Relaxed surfaces of Mg2Pt2H (Cmce)

Miller indices refer to the conventional cell with roughly a = 6.2 Å, b = 9.2 Å, c = 4.6 Å. A slab's termination, or an adsorbate's site, needn't be the most stable one. Unless it was free, the lattice is the bulk crystal's, which may come from another functional.

A (221) slab (20 H, 40 Mg and 40 Pt atoms), relaxed in PBEsol:
100
Lattice="5.5661 0 0 -0.9354 21.0746 0 0 0 25.4186" pbc="T T F"
H 1.992 20.472 7.04
H 4.191 17.188 7.761
H 2.082 6.733 7.885
Mg 4.351 13.166 8.042
Mg 5.143 0.136 8.096
Mg 2.05 2.705 8.072
Mg 0.295 8.009 8.141
Mg 2.066 10.674 8.093
Mg 0.479 15.924 8.124
Mg 2.391 18.546 8.141
Mg 3.878 5.445 8.163
Pt 4.935 2.917 8.323
Pt 1.65 13.41 8.276
Pt 3.24 15.783 8.342
Pt 2.316 0.013 8.416
Pt 1.064 5.315 8.44
Pt 3.106 8.139 8.388
Pt -0.407 18.59 8.378
Pt 4.818 10.476 8.468
H 0.385 13.967 9.339
H 3.655 3.475 9.37
H 5.295 0.055 10.411
Pt 0.875 1.421 10.395
Mg 3.611 1.468 10.366
Pt 4.962 6.692 10.408
H 2.202 10.662 10.412
Mg 0.439 11.99 10.365
Pt 3.27 12.061 10.435
Pt 1.553 17.182 10.351
Mg 4.261 17.2 10.431
Mg 2.106 6.744 10.48
Pt 1.119 9.263 10.527
Mg 2.292 14.588 10.533
Pt 3.293 19.746 10.501
Mg 0.546 19.772 10.542
Mg 0.015 4.058 10.558
Mg 3.94 9.305 10.598
Pt -0.549 14.622 10.612
Pt 2.733 4.133 10.66
H 0.522 17.842 11.601
H 3.917 7.355 11.652
Pt 2.675 0.05 12.543
Pt -0.438 10.648 12.594
Mg 5.374 0.11 12.657
Mg 1.72 2.658 12.679
Pt 4.46 2.654 12.687
H 0 4.053 12.709
Mg 3.846 5.448 12.739
Pt 1.106 5.451 12.731
Mg 2.26 10.696 12.682
Pt 1.24 13.19 12.716
Mg 4.085 13.24 12.72
H 2.315 14.59 12.709
Mg 0.545 15.941 12.699
Pt 3.39 15.99 12.702
Mg 2.371 18.485 12.737
Mg 0.192 7.995 12.761
Pt -0.497 18.533 12.825
Pt 2.891 8.056 12.876
H 1.649 0.751 13.766
H 4.109 11.339 13.818
Pt 2.833 3.973 14.759
Pt -0.387 14.559 14.807
Mg 0.691 19.876 14.821
Mg 3.46 1.362 14.938
Mg -0.015 4.048 14.861
Pt 1.337 9.435 14.917
Mg 4.084 9.408 14.877
Mg 2.339 14.593 14.885
Pt 3.512 19.918 14.892
Pt 0.604 1.414 15.011
Pt 4.691 6.685 15.023
H 0.272 8.051 15.008
Mg 0.37 11.981 14.987
Pt 1.361 17.119 14.984
H 2.428 18.518 15.007
Mg 1.955 6.638 15.053
Pt 3.078 11.998 15.067
Mg 4.192 17.19 15.054
H 1.911 4.63 16.049
H 4.246 15.213 16.079
Pt 4.502 2.791 16.979
Pt 3.25 8.093 17.003
Pt 5.037 10.591 17.041
Pt -0.188 18.705 16.951
Pt 1.525 21.042 17.03
Pt 0.631 5.188 17.095
Pt 1.39 13.398 17.077
Pt 2.981 15.771 17.143
Mg 5.271 0.097 17.278
Mg 1.688 2.661 17.256
Mg 3.516 5.401 17.347
Mg 0.423 7.97 17.323
Mg 2.24 10.634 17.277
Mg 4.151 13.257 17.295
Mg 2.564 18.506 17.325
Mg 0.28 16.015 17.377
H 3.484 1.373 17.534
H 0.44 11.992 17.658
H 2.639 8.709 18.378
